Relaxed point defects in Zn2GeSiN4 (P21)

Each is one defect in a periodic cell, named by the atoms that it adds and removes. Nearby atoms may have rearranged, and its site needn't be the most stable one. Unless it was free, the lattice is the bulk crystal's, which may come from another functional.

Ga in place of one Zn atom (GaGe8N32Si8Zn15, charge +1), relaxed in HSE06:
64
Lattice="-5.3192 5.0975 -6.3381 -5.3192 -5.0975 -6.3381 -5.3658 5.0975 6.3457" pbc="T T T"
Zn -10.228 -0.003 -10.323
Ge -7.577 -0.001 -8.681
N -7.682 1.882 -8.742
Zn -11.095 2.552 -8.715
N -8.594 -0.506 -7.215
Si -10.255 -0.019 -7.104
Ga -8.479 2.539 -7.105
N -10.284 1.768 -6.935
N -5.626 -0.808 -5.733
N -10.965 4.286 -5.723
N -5.629 4.293 -5.74
Si -5.717 -2.555 -5.575
Zn -7.503 -0.019 -5.565
Si -5.713 2.553 -5.59
Zn -12.859 5.099 -5.568
Zn -7.501 5.114 -5.56
N -7.382 -3.061 -5.456
N -12.718 2.032 -5.458
N -7.421 2.066 -5.518
Si -11.067 2.552 -5.548
N -4.846 -3.053 -4.137
N -10.193 2.044 -4.126
N -4.865 2.049 -4.148
Zn -10.247 -0.005 -3.978
Zn -4.912 0.001 -3.985
Ge -8.417 2.573 -3.984
Zn -10.246 5.1 -3.976
N -8.337 -0.681 -3.881
N -13.683 4.413 -3.873
N -8.335 4.416 -3.882
N -7.654 1.867 -2.47
N -2.342 1.856 -2.456
N -7.664 6.963 -2.45
Ge -2.251 0.013 -2.359
Zn -5.749 2.552 -2.351
Zn -11.079 7.647 -2.358
Ge -7.602 0.017 -2.342
Zn -11.108 2.546 -2.345
Ge -7.604 5.113 -2.339
N -5.817 -0.505 -2.202
N -11.162 4.6 -2.202
N -5.814 4.609 -2.196
N -3.286 -0.594 -0.89
N -8.623 -0.507 -0.88
N -8.626 4.582 -0.881
Si -10.284 -0.001 -0.766
Si -4.959 -0.016 -0.765
Zn -8.491 2.547 -0.763
Zn -3.15 2.553 -0.761
Si -10.286 5.09 -0.764
Zn -8.496 7.654 -0.765
N -10.38 1.743 -0.605
N -5.027 1.725 -0.6
N -10.386 6.837 -0.61
N -5.645 4.29 0.607
Si -5.736 2.54 0.775
Zn -7.537 5.093 0.764
N -7.398 2.033 0.907
N -4.869 2.048 2.212
Ge -8.437 2.574 2.346
Ge -3.082 2.566 2.349
Ge -8.436 7.657 2.343
N -8.366 4.416 2.461
N -5.841 4.592 4.139

Ga in place of one Zn atom (GaGe8N32Si8Zn15, atomic moments summing to 0.6 μB), loosely relaxed in HSE06:
64
Lattice="-5.3192 5.0975 -6.3381 -5.3192 -5.0975 -6.3381 -5.3658 5.0975 6.3457" pbc="T T T"
Zn -10.234 0.004 -10.31
Ge -7.581 0.013 -8.671
N -7.679 1.895 -8.725
Zn -11.098 2.558 -8.7
N -8.6 -0.503 -7.204
Si -10.261 -0.016 -7.092
Ga -8.487 2.548 -7.09
N -10.303 1.762 -6.925
N -5.626 -0.81 -5.724
N -10.968 4.287 -5.715
N -5.633 4.291 -5.729
Si -5.724 -2.553 -5.562
Zn -7.506 -0.01 -5.553
Si -5.723 2.552 -5.573
Zn -12.865 5.108 -5.556
N -7.422 2.062 -5.502
Si -11.071 2.553 -5.542
Zn -7.509 5.119 -5.55
N -7.387 -3.056 -5.445
N -12.72 2.038 -5.448
N -4.853 -3.047 -4.125
N -10.2 2.049 -4.118
N -4.873 2.053 -4.135
Zn -10.254 0.002 -3.967
Zn -4.92 0.009 -3.972
Ge -8.419 2.581 -3.975
Zn -10.256 5.105 -3.964
N -8.347 -0.673 -3.869
N -13.692 4.425 -3.863
N -8.345 4.427 -3.869
N -7.665 1.878 -2.451
N -2.338 1.872 -2.446
N -7.669 6.973 -2.439
Ge -7.61 0.027 -2.33
Ge -2.258 0.027 -2.343
Zn -11.108 2.552 -2.333
Zn -5.758 2.556 -2.342
Ge -7.608 5.123 -2.324
Zn -11.088 7.654 -2.345
N -5.823 -0.5 -2.188
N -11.163 4.601 -2.185
N -5.817 4.609 -2.184
N -3.293 -0.579 -0.875
N -8.631 -0.506 -0.867
N -8.631 4.588 -0.866
Si -10.29 0 -0.753
Si -4.962 -0.012 -0.754
Zn -3.158 2.554 -0.751
Zn -8.501 7.659 -0.751
Zn -8.499 2.556 -0.75
Si -10.29 5.092 -0.75
N -10.388 1.74 -0.588
N -5.041 1.727 -0.587
N -10.394 6.838 -0.593
N -5.644 4.287 0.617
Si -5.746 2.542 0.785
Zn -7.538 5.103 0.777
N -7.407 2.041 0.912
N -4.88 2.05 2.221
Ge -8.438 2.582 2.362
Ge -3.091 2.574 2.359
Ge -8.441 7.669 2.353
N -8.374 4.429 2.472
N -5.844 4.598 4.152

Ga in place of one Zn atom (GaGe8N32Si8Zn15, charge -1), relaxed in HSE06:
64
Lattice="-5.3192 5.0975 -6.3381 -5.3192 -5.0975 -6.3381 -5.3658 5.0975 6.3457" pbc="T T T"
Zn -10.227 -0.011 -10.306
Zn -11.099 2.572 -8.69
Ge -7.599 0.061 -8.62
N -7.735 1.937 -8.636
N -8.63 -0.524 -7.193
Si -10.3 -0.037 -7.105
N -10.447 1.694 -6.973
Ga -8.548 2.626 -6.796
N -5.578 -0.835 -5.726
N -11.004 4.304 -5.735
N -5.607 4.264 -5.72
Si -5.706 -2.565 -5.552
Zn -7.483 -0.089 -5.555
Si -5.604 2.499 -5.567
Zn -12.869 5.117 -5.568
Zn -7.515 5.101 -5.558
N -7.151 1.839 -5.459
Si -11.018 2.546 -5.535
N -7.382 -3.055 -5.445
N -12.714 2.074 -5.444
Ge -8.52 2.631 -4.28
N -4.852 -3.054 -4.105
N -4.76 2.063 -4.111
Zn -10.274 -0.01 -3.961
Zn -4.902 0.027 -3.98
N -10.325 1.989 -4.031
Zn -10.259 5.09 -3.978
N -8.372 -0.711 -3.882
N -8.347 4.471 -3.866
N -13.661 4.468 -3.839
N -7.74 1.917 -2.587
Ge -7.636 0.084 -2.389
Ge -2.255 0.052 -2.352
N -2.32 1.897 -2.417
Zn -5.825 2.532 -2.408
N -7.658 6.968 -2.448
Zn -11.099 2.57 -2.297
Ge -7.6 5.113 -2.331
Zn -11.118 7.639 -2.302
N -5.845 -0.472 -2.215
N -11.175 4.636 -2.167
N -5.821 4.564 -2.211
N -8.622 -0.476 -0.897
N -3.301 -0.475 -0.916
N -8.607 4.57 -0.864
Si -10.29 -0.013 -0.752
Si -4.982 0.013 -0.77
Zn -8.486 2.538 -0.814
Zn -8.428 7.69 -0.76
Zn -3.192 2.543 -0.749
Si -10.255 5.095 -0.749
N -10.38 1.725 -0.572
N -5.089 1.748 -0.599
N -10.271 6.842 -0.619
N -5.672 4.274 0.618
Si -5.774 2.542 0.792
Zn -7.538 5.137 0.777
N -7.435 2.048 0.936
N -4.903 2.046 2.227
Ge -3.105 2.544 2.364
Ge -8.444 2.587 2.41
Ge -8.368 7.707 2.38
N -8.359 4.433 2.468
N -5.859 4.578 4.17

Mo in place of one Ge atom (Ge7MoN32Si8Zn16, charge +2), loosely relaxed in r2SCAN:
64
Lattice="-5.3192 5.0975 -6.3381 -5.3192 -5.0975 -6.3381 -5.3658 5.0975 6.3457" pbc="T T T"
Zn -10.257 -0.069 -10.311
N -7.646 1.849 -8.779
Ge -7.562 -0.061 -8.652
Zn -11.125 2.56 -8.633
N -8.601 -0.513 -7.196
Si -10.264 -0.001 -7.108
Zn -8.481 2.568 -7.039
N -10.344 1.746 -6.949
N -5.63 -0.804 -5.728
N -10.967 4.293 -5.733
N -5.629 4.296 -5.73
Si -5.769 -2.541 -5.626
Zn -7.52 0.013 -5.556
Si -11.052 2.545 -5.562
Si -5.717 2.548 -5.581
Zn -12.847 5.043 -5.587
Zn -7.514 5.102 -5.555
N -7.404 -3.068 -5.471
N -12.723 2.039 -5.456
N -7.375 2.031 -5.459
N -4.873 -3.059 -4.166
N -10.188 2.04 -4.129
N -4.844 2.046 -4.139
Zn -10.242 0.008 -3.984
Zn -4.973 0.032 -3.995
Ge -8.4 2.566 -3.989
Zn -10.243 5.093 -3.989
N -8.348 -0.68 -3.884
N -13.687 4.441 -3.88
N -8.346 4.418 -3.883
N -2.315 1.893 -2.459
N -7.667 6.965 -2.452
N -7.649 1.871 -2.446
Zn -11.078 2.551 -2.375
Zn -5.751 2.554 -2.361
Ge -7.599 0.016 -2.347
Ge -2.225 0.06 -2.286
Ge -7.602 5.11 -2.343
Zn -11.026 7.656 -2.348
N -5.798 -0.512 -2.224
N -11.137 4.595 -2.206
N -5.809 4.596 -2.207
N -8.619 -0.507 -0.874
N -3.276 -0.522 -0.88
N -8.62 4.579 -0.861
Si -10.282 -0.006 -0.759
Si -4.941 -0.007 -0.774
Zn -8.531 2.561 -0.815
Zn -3.158 2.557 -0.77
Si -10.282 5.098 -0.76
Zn -8.492 7.657 -0.767
N -10.383 1.743 -0.614
N -5.026 1.739 -0.623
N -10.376 6.845 -0.615
N -5.66 4.293 0.61
Si -5.687 2.554 0.75
Zn -7.514 5.133 0.726
N -7.391 2.046 0.877
N -4.883 2.038 2.207
Ge -3.089 2.567 2.345
Ge -8.43 7.669 2.339
Mo -8.437 2.548 2.362
N -8.35 4.398 2.481
N -5.83 4.584 4.132

Mo in place of one Ge atom (Ge7MoN32Si8Zn16, atomic moments summing to 1.8 μB), loosely relaxed in r2SCAN:
64
Lattice="-5.3192 5.0975 -6.3381 -5.3192 -5.0975 -6.3381 -5.3658 5.0975 6.3457" pbc="T T T"
Zn -10.264 -0.016 -10.316
N -7.583 1.847 -8.681
Zn -11.109 2.557 -8.673
Ge -7.549 -0.01 -8.642
N -8.604 -0.519 -7.198
Si -10.263 -0.003 -7.104
Zn -8.469 2.57 -7.069
N -10.352 1.744 -6.95
N -5.641 -0.808 -5.729
N -10.948 4.29 -5.732
N -5.634 4.286 -5.735
Si -5.78 -2.555 -5.59
Zn -7.518 0.011 -5.558
Si -11.054 2.546 -5.571
Si -5.716 2.542 -5.574
Zn -12.83 5.084 -5.591
Zn -7.516 5.107 -5.57
N -7.435 -3.06 -5.49
N -12.721 2.053 -5.46
N -7.376 2.031 -5.448
N -5.018 -3.091 -4.127
N -10.188 2.039 -4.135
N -4.841 2.056 -4.135
Zn -10.253 0 -3.981
Zn -4.904 0.001 -3.984
Ge -8.402 2.568 -3.99
Zn -10.249 5.1 -3.982
N -8.346 -0.68 -3.88
N -8.341 4.423 -3.883
N -13.683 4.465 -3.877
N -2.3 1.9 -2.465
N -7.659 1.873 -2.45
Zn -11.075 2.545 -2.362
Zn -5.75 2.546 -2.363
N -7.687 6.967 -2.447
Ge -7.6 0.018 -2.339
Ge -2.247 0.041 -2.345
Ge -7.602 5.114 -2.334
Zn -11.068 7.659 -2.35
N -5.81 -0.503 -2.207
N -11.124 4.577 -2.202
N -5.815 4.585 -2.198
N -8.627 -0.516 -0.873
N -3.268 -0.512 -0.88
N -8.618 4.584 -0.861
Si -10.288 -0.004 -0.758
Si -4.928 -0.004 -0.776
Zn -8.502 2.559 -0.778
Zn -3.148 2.562 -0.791
Si -10.28 5.088 -0.754
Zn -8.498 7.654 -0.761
N -10.385 1.744 -0.599
N -4.993 1.742 -0.642
N -10.369 6.835 -0.6
N -5.642 4.293 0.611
Si -5.7 2.543 0.727
N -7.338 1.999 0.773
Zn -7.529 5.107 0.779
N -4.884 2.04 2.197
Mo -8.456 2.47 2.336
Ge -3.099 2.564 2.34
Ge -8.422 7.688 2.345
N -8.361 4.466 2.461
N -5.825 4.599 4.135

Mo in place of one Ge atom (Ge7MoN32Si8Zn16, charge -2, atomic moments summing to 1.5 μB), loosely relaxed in r2SCAN:
64
Lattice="-5.3192 5.0975 -6.3381 -5.3192 -5.0975 -6.3381 -5.3658 5.0975 6.3457" pbc="T T T"
Zn -10.272 0.001 -10.312
N -7.567 1.891 -8.654
Zn -11.105 2.58 -8.666
Ge -7.543 0.049 -8.631
N -8.609 -0.521 -7.195
Si -10.259 -0.002 -7.101
Zn -8.461 2.587 -7.073
N -10.35 1.742 -6.947
N -5.654 -0.812 -5.742
N -10.94 4.281 -5.733
N -5.634 4.278 -5.736
Si -5.789 -2.555 -5.571
Zn -7.52 0.018 -5.564
Si -11.048 2.542 -5.572
Si -5.716 2.536 -5.57
Zn -12.828 5.088 -5.596
Zn -7.514 5.119 -5.575
N -7.451 -3.051 -5.507
N -12.712 2.044 -5.458
N -7.374 2.034 -5.437
N -5.098 -3.1 -4.102
N -10.188 2.04 -4.133
N -4.846 2.048 -4.132
Zn -10.255 0.003 -3.977
Zn -4.875 -0.031 -3.994
Ge -8.403 2.583 -3.987
Zn -10.254 5.108 -3.98
N -8.343 -0.662 -3.88
N -8.338 4.439 -3.881
N -13.685 4.494 -3.873
N -2.297 1.886 -2.483
Ge -2.261 -0.002 -2.376
N -7.667 1.893 -2.437
Zn -11.085 2.542 -2.353
Zn -5.747 2.544 -2.363
N -7.692 6.984 -2.435
Zn -11.08 7.674 -2.355
Ge -7.602 0.034 -2.33
Ge -7.601 5.13 -2.323
N -5.811 -0.484 -2.197
N -11.111 4.571 -2.206
N -5.816 4.578 -2.186
N -8.632 -0.517 -0.87
N -3.27 -0.503 -0.866
N -8.622 4.591 -0.858
Si -10.29 -0.002 -0.752
Si -4.922 0.001 -0.77
Zn -8.511 2.574 -0.751
Zn -3.131 2.568 -0.818
Si -10.282 5.085 -0.755
Zn -8.504 7.654 -0.747
N -10.396 1.741 -0.583
N -4.963 1.745 -0.65
N -10.372 6.828 -0.591
N -5.63 4.294 0.612
N -7.279 1.971 0.707
Si -5.679 2.545 0.715
Zn -7.547 5.07 0.809
N -4.878 2.044 2.193
Mo -8.475 2.312 2.243
Ge -3.093 2.577 2.34
Ge -8.424 7.704 2.34
N -8.378 4.388 2.449
N -5.808 4.608 4.137

Mo in place of one Ge atom (Ge7MoN32Si8Zn16, charge -1, atomic moments summing to 0.9 μB), loosely relaxed in r2SCAN:
64
Lattice="-5.3192 5.0975 -6.3381 -5.3192 -5.0975 -6.3381 -5.3658 5.0975 6.3457" pbc="T T T"
Zn -10.269 0.005 -10.316
N -7.562 1.873 -8.661
Zn -11.112 2.581 -8.665
Ge -7.538 0.031 -8.635
N -8.605 -0.518 -7.197
Si -10.257 0.007 -7.105
Zn -8.455 2.586 -7.083
N -10.349 1.753 -6.951
N -5.653 -0.805 -5.74
N -10.942 4.295 -5.732
N -5.635 4.288 -5.738
Si -5.796 -2.551 -5.574
Zn -7.521 0.019 -5.564
Si -5.714 2.544 -5.574
Si -11.049 2.554 -5.574
Zn -12.831 5.112 -5.594
Zn -7.514 5.119 -5.583
N -7.457 -3.05 -5.505
N -12.715 2.06 -5.461
N -7.373 2.037 -5.441
N -5.107 -3.095 -4.101
N -10.183 2.046 -4.137
N -4.84 2.06 -4.134
Zn -10.253 0.006 -3.979
Zn -4.877 -0.023 -3.994
Ge -8.401 2.579 -3.991
Zn -10.249 5.114 -3.985
N -8.341 -0.668 -3.878
N -8.334 4.434 -3.887
N -13.681 4.485 -3.877
N -2.296 1.895 -2.48
Ge -2.263 0.01 -2.385
N -7.667 1.887 -2.445
Zn -11.079 2.543 -2.357
Zn -5.75 2.548 -2.363
N -7.699 6.976 -2.441
Zn -11.08 7.678 -2.353
Ge -7.602 0.032 -2.334
Ge -7.6 5.125 -2.333
N -5.814 -0.479 -2.201
N -11.107 4.572 -2.211
N -5.818 4.586 -2.191
N -8.629 -0.511 -0.873
N -3.267 -0.501 -0.879
N -8.616 4.595 -0.865
Si -10.289 0.007 -0.756
Si -4.923 0.009 -0.775
Zn -8.499 2.574 -0.756
Zn -3.139 2.569 -0.814
Si -10.278 5.091 -0.758
Zn -8.502 7.661 -0.754
N -4.969 1.754 -0.654
N -10.387 1.754 -0.586
N -10.365 6.836 -0.594
N -5.63 4.308 0.612
N -7.29 1.993 0.724
Si -5.684 2.557 0.714
Zn -7.54 5.09 0.795
N -4.876 2.052 2.193
Mo -8.494 2.329 2.274
Ge -3.096 2.574 2.339
Ge -8.42 7.702 2.341
N -8.372 4.411 2.433
N -5.816 4.617 4.134

Mo in place of one Ge atom (Ge7MoN32Si8Zn16, charge +1, atomic moments summing to 0.9 μB), loosely relaxed in r2SCAN:
64
Lattice="-5.3192 5.0975 -6.3381 -5.3192 -5.0975 -6.3381 -5.3658 5.0975 6.3457" pbc="T T T"
Zn -10.258 -0.041 -10.312
N -7.618 1.833 -8.761
Ge -7.557 -0.039 -8.655
Zn -11.121 2.565 -8.644
N -8.6 -0.518 -7.199
Si -10.259 0.001 -7.105
Zn -8.464 2.563 -7.074
N -10.341 1.748 -6.949
N -5.635 -0.81 -5.729
N -10.961 4.293 -5.729
N -5.631 4.292 -5.729
Si -5.777 -2.552 -5.601
Zn -7.52 0.01 -5.559
Si -11.049 2.545 -5.566
Si -5.716 2.544 -5.577
Zn -12.842 5.067 -5.588
Zn -7.517 5.102 -5.566
N -7.421 -3.067 -5.477
N -12.718 2.046 -5.461
N -7.376 2.031 -5.458
N -4.963 -3.049 -4.114
N -10.187 2.04 -4.129
N -4.844 2.047 -4.136
Zn -10.245 0.004 -3.98
Zn -4.948 0.019 -3.991
Ge -8.401 2.567 -3.992
Zn -10.244 5.096 -3.983
N -8.344 -0.68 -3.881
N -13.688 4.446 -3.885
N -8.342 4.42 -3.885
N -2.308 1.891 -2.466
N -7.653 1.875 -2.447
Zn -11.076 2.543 -2.364
Zn -5.749 2.552 -2.359
N -7.679 6.966 -2.442
Ge -7.599 0.02 -2.342
Ge -2.243 0.042 -2.322
Ge -7.603 5.112 -2.34
Zn -11.059 7.654 -2.349
N -5.804 -0.5 -2.212
N -11.131 4.58 -2.204
N -5.81 4.595 -2.203
N -8.625 -0.509 -0.874
N -3.275 -0.521 -0.883
N -8.619 4.575 -0.864
Si -10.289 -0.006 -0.76
Si -4.935 -0.004 -0.77
Zn -8.511 2.553 -0.789
Zn -3.148 2.558 -0.783
Si -10.282 5.09 -0.759
Zn -8.498 7.657 -0.761
N -10.38 1.742 -0.596
N -5.006 1.743 -0.629
N -10.375 6.838 -0.608
N -5.646 4.296 0.611
Si -5.68 2.553 0.746
Zn -7.521 5.125 0.743
N -7.349 2.031 0.843
N -4.877 2.04 2.208
Mo -8.466 2.521 2.328
Ge -3.09 2.565 2.35
Ge -8.425 7.675 2.338
N -8.355 4.437 2.449
N -5.831 4.59 4.132

Mo in place of one Ge atom (Ge7MoN32Si8Zn16, charge +2), relaxed in HSE06:
64
Lattice="-5.3192 5.0975 -6.3381 -5.3192 -5.0975 -6.3381 -5.3658 5.0975 6.3457" pbc="T T T"
Zn -10.252 -0.074 -10.312
N -7.66 1.847 -8.805
Ge -7.566 -0.062 -8.656
Zn -11.127 2.559 -8.632
N -8.604 -0.508 -7.206
Si -10.266 -0.001 -7.11
Zn -8.485 2.568 -7.039
N -10.349 1.743 -6.944
N -5.624 -0.805 -5.732
N -10.965 4.29 -5.736
N -5.625 4.292 -5.735
Si -5.763 -2.54 -5.624
Zn -7.52 0.011 -5.561
Si -11.053 2.544 -5.56
Si -5.717 2.547 -5.579
Zn -12.848 5.035 -5.586
Zn -7.511 5.1 -5.56
N -7.397 -3.062 -5.463
N -7.374 2.036 -5.454
N -12.721 2.04 -5.447
N -4.844 -3.047 -4.174
N -10.179 2.046 -4.134
N -4.839 2.049 -4.142
Zn -10.238 0.008 -3.985
Zn -4.976 0.031 -3.991
Ge -8.397 2.568 -3.989
Zn -10.239 5.092 -3.99
N -8.34 -0.684 -3.879
N -13.682 4.429 -3.874
N -8.339 4.414 -3.88
N -7.656 1.866 -2.452
N -2.321 1.885 -2.463
N -7.671 6.962 -2.457
Zn -11.081 2.55 -2.376
Zn -5.757 2.554 -2.357
Ge -7.603 0.018 -2.348
Ge -2.227 0.059 -2.288
Ge -7.605 5.113 -2.347
Zn -11.025 7.66 -2.348
N -5.809 -0.507 -2.216
N -11.147 4.603 -2.201
N -5.818 4.604 -2.204
N -8.62 -0.503 -0.881
N -3.28 -0.515 -0.889
N -8.623 4.584 -0.872
Si -10.282 -0.006 -0.76
Si -4.944 -0.006 -0.774
Zn -8.532 2.561 -0.815
Zn -3.159 2.555 -0.766
Si -10.283 5.099 -0.762
Zn -8.494 7.654 -0.763
N -10.386 1.741 -0.61
N -5.032 1.737 -0.615
N -10.382 6.843 -0.612
N -5.656 4.29 0.605
Zn -7.514 5.129 0.72
Si -5.688 2.554 0.756
N -7.394 2.055 0.903
N -4.872 2.045 2.204
Ge -3.083 2.57 2.346
Ge -8.428 7.665 2.342
Mo -8.434 2.552 2.363
N -8.344 4.375 2.49
N -5.837 4.593 4.136

Mo in place of one Ge atom (Ge7MoN32Si8Zn16, charge +1, atomic moments summing to 0.9 μB), relaxed in HSE06:
64
Lattice="-5.3192 5.0975 -6.3381 -5.3192 -5.0975 -6.3381 -5.3658 5.0975 6.3457" pbc="T T T"
Zn -10.252 -0.045 -10.312
N -7.629 1.831 -8.786
Ge -7.562 -0.036 -8.662
Zn -11.121 2.562 -8.646
N -8.602 -0.513 -7.211
Si -10.26 0.001 -7.109
Zn -8.465 2.56 -7.076
N -10.346 1.746 -6.944
N -5.63 -0.813 -5.733
N -10.959 4.293 -5.733
N -5.626 4.288 -5.733
Si -5.77 -2.552 -5.598
Zn -7.519 0.008 -5.565
Si -11.05 2.547 -5.565
Si -5.716 2.542 -5.574
Zn -12.843 5.064 -5.587
Zn -7.516 5.099 -5.572
N -7.413 -3.062 -5.468
N -12.717 2.048 -5.452
N -7.375 2.036 -5.452
N -4.933 -3.036 -4.12
N -10.18 2.047 -4.134
N -4.838 2.051 -4.137
Zn -10.24 0.005 -3.982
Zn -4.944 0.016 -3.991
Ge -8.398 2.569 -3.991
Zn -10.241 5.096 -3.983
N -8.337 -0.683 -3.877
N -13.683 4.434 -3.878
N -8.336 4.415 -3.881
N -7.661 1.87 -2.452
N -2.314 1.885 -2.467
Zn -11.081 2.543 -2.363
Zn -5.755 2.551 -2.355
N -7.682 6.961 -2.449
Ge -7.603 0.021 -2.344
Ge -2.247 0.043 -2.326
Ge -7.605 5.114 -2.343
Zn -11.062 7.655 -2.346
N -5.814 -0.495 -2.207
N -11.141 4.587 -2.2
N -5.819 4.601 -2.2
N -8.625 -0.506 -0.881
N -3.278 -0.516 -0.893
N -8.621 4.58 -0.873
Si -10.288 -0.007 -0.76
Si -4.938 -0.003 -0.773
Zn -8.512 2.552 -0.787
Zn -3.151 2.557 -0.777
Si -10.283 5.089 -0.761
Zn -8.5 7.653 -0.76
N -10.382 1.738 -0.591
N -5.013 1.741 -0.62
N -10.38 6.835 -0.603
N -5.643 4.295 0.606
Zn -7.523 5.121 0.742
Si -5.682 2.555 0.752
N -7.354 2.042 0.869
N -4.868 2.048 2.207
Mo -8.462 2.525 2.331
Ge -3.085 2.568 2.35
Ge -8.424 7.671 2.341
N -8.349 4.415 2.458
N -5.84 4.599 4.137

Mo in place of one Ge atom (Ge7MoN32Si8Zn16, atomic moments summing to 1.8 μB), relaxed in HSE06:
64
Lattice="-5.3192 5.0975 -6.3381 -5.3192 -5.0975 -6.3381 -5.3658 5.0975 6.3457" pbc="T T T"
Zn -10.259 -0.019 -10.316
N -7.598 1.847 -8.71
Zn -11.112 2.554 -8.675
Ge -7.554 -0.003 -8.649
N -8.605 -0.513 -7.21
Si -10.262 -0.002 -7.107
Zn -8.467 2.564 -7.075
N -10.356 1.743 -6.947
N -5.634 -0.813 -5.732
N -10.946 4.288 -5.735
N -5.63 4.283 -5.738
Si -5.775 -2.557 -5.583
Zn -7.516 0.008 -5.564
Si -11.051 2.546 -5.569
Si -5.715 2.541 -5.571
Zn -12.831 5.084 -5.589
Zn -7.516 5.103 -5.576
N -7.43 -3.057 -5.483
N -12.718 2.058 -5.452
N -7.375 2.035 -5.442
N -4.989 -3.083 -4.131
N -10.18 2.045 -4.137
N -4.837 2.061 -4.135
Zn -10.247 -0.002 -3.983
Zn -4.901 0 -3.982
Ge -8.4 2.569 -3.99
Zn -10.245 5.1 -3.982
N -8.338 -0.685 -3.876
N -8.335 4.416 -3.879
N -13.677 4.454 -3.87
N -7.668 1.867 -2.454
N -2.306 1.896 -2.469
N -7.693 6.961 -2.453
Zn -11.078 2.544 -2.357
Zn -5.757 2.544 -2.358
Ge -7.605 0.018 -2.34
Ge -2.25 0.042 -2.349
Ge -7.605 5.115 -2.338
Zn -11.075 7.658 -2.347
N -5.82 -0.498 -2.202
N -11.135 4.583 -2.197
N -5.823 4.591 -2.194
N -8.628 -0.511 -0.88
N -3.272 -0.509 -0.893
N -8.619 4.588 -0.87
Si -10.288 -0.005 -0.76
Si -4.931 -0.004 -0.777
Zn -8.501 2.556 -0.773
Zn -3.151 2.562 -0.788
Si -10.281 5.088 -0.755
Zn -8.5 7.651 -0.758
N -10.387 1.74 -0.591
N -4.998 1.739 -0.634
N -10.374 6.832 -0.594
N -5.638 4.291 0.606
Si -5.703 2.542 0.732
N -7.343 2.009 0.799
Zn -7.526 5.106 0.774
N -4.875 2.047 2.195
Mo -8.455 2.481 2.334
Ge -3.095 2.565 2.34
Ge -8.421 7.686 2.346
N -8.354 4.454 2.464
N -5.833 4.607 4.138

Mo in place of one Ge atom (Ge7MoN32Si8Zn16, charge -1, atomic moments summing to 0.9 μB), relaxed in HSE06:
64
Lattice="-5.3192 5.0975 -6.3381 -5.3192 -5.0975 -6.3381 -5.3658 5.0975 6.3457" pbc="T T T"
Zn -10.265 0.002 -10.317
N -7.567 1.861 -8.676
Zn -11.113 2.575 -8.671
Ge -7.543 0.038 -8.643
N -8.606 -0.511 -7.215
Si -10.258 0.006 -7.108
Zn -8.455 2.579 -7.096
N -10.354 1.751 -6.948
N -5.645 -0.806 -5.739
N -10.934 4.293 -5.735
N -5.633 4.285 -5.743
Si -5.79 -2.552 -5.571
Zn -7.519 0.017 -5.571
Si -5.714 2.543 -5.57
Si -11.048 2.554 -5.573
Zn -12.828 5.108 -5.595
Zn -7.517 5.116 -5.585
N -7.451 -3.044 -5.502
N -12.713 2.069 -5.456
N -7.374 2.042 -5.436
N -5.081 -3.09 -4.109
N -10.178 2.053 -4.139
N -4.834 2.071 -4.134
Zn -10.248 0.003 -3.982
Zn -4.865 -0.023 -3.989
Ge -8.399 2.58 -3.991
Zn -10.248 5.114 -3.98
N -8.333 -0.676 -3.876
N -8.331 4.428 -3.881
N -13.675 4.478 -3.87
N -7.675 1.879 -2.453
N -2.299 1.892 -2.484
N -7.705 6.969 -2.45
Ge -2.265 0.017 -2.386
Zn -11.08 2.543 -2.351
Zn -5.756 2.545 -2.358
Zn -11.093 7.677 -2.353
Ge -7.605 0.031 -2.338
Ge -7.605 5.125 -2.335
N -5.823 -0.477 -2.196
N -11.124 4.577 -2.2
N -5.828 4.591 -2.187
N -8.631 -0.508 -0.883
N -3.268 -0.498 -0.893
N -8.618 4.596 -0.871
Si -10.289 0.005 -0.758
Si -4.923 0.009 -0.777
Zn -8.492 2.566 -0.75
Zn -3.141 2.569 -0.813
Si -10.279 5.09 -0.757
Zn -8.504 7.655 -0.755
N -10.387 1.749 -0.579
N -4.973 1.752 -0.646
N -10.368 6.833 -0.588
N -5.625 4.304 0.607
Si -5.693 2.553 0.72
N -7.299 1.996 0.752
Zn -7.538 5.084 0.798
N -4.87 2.058 2.189
Mo -8.499 2.352 2.282
Ge -3.093 2.572 2.336
Ge -8.416 7.7 2.343
N -8.358 4.423 2.447
N -5.827 4.626 4.137
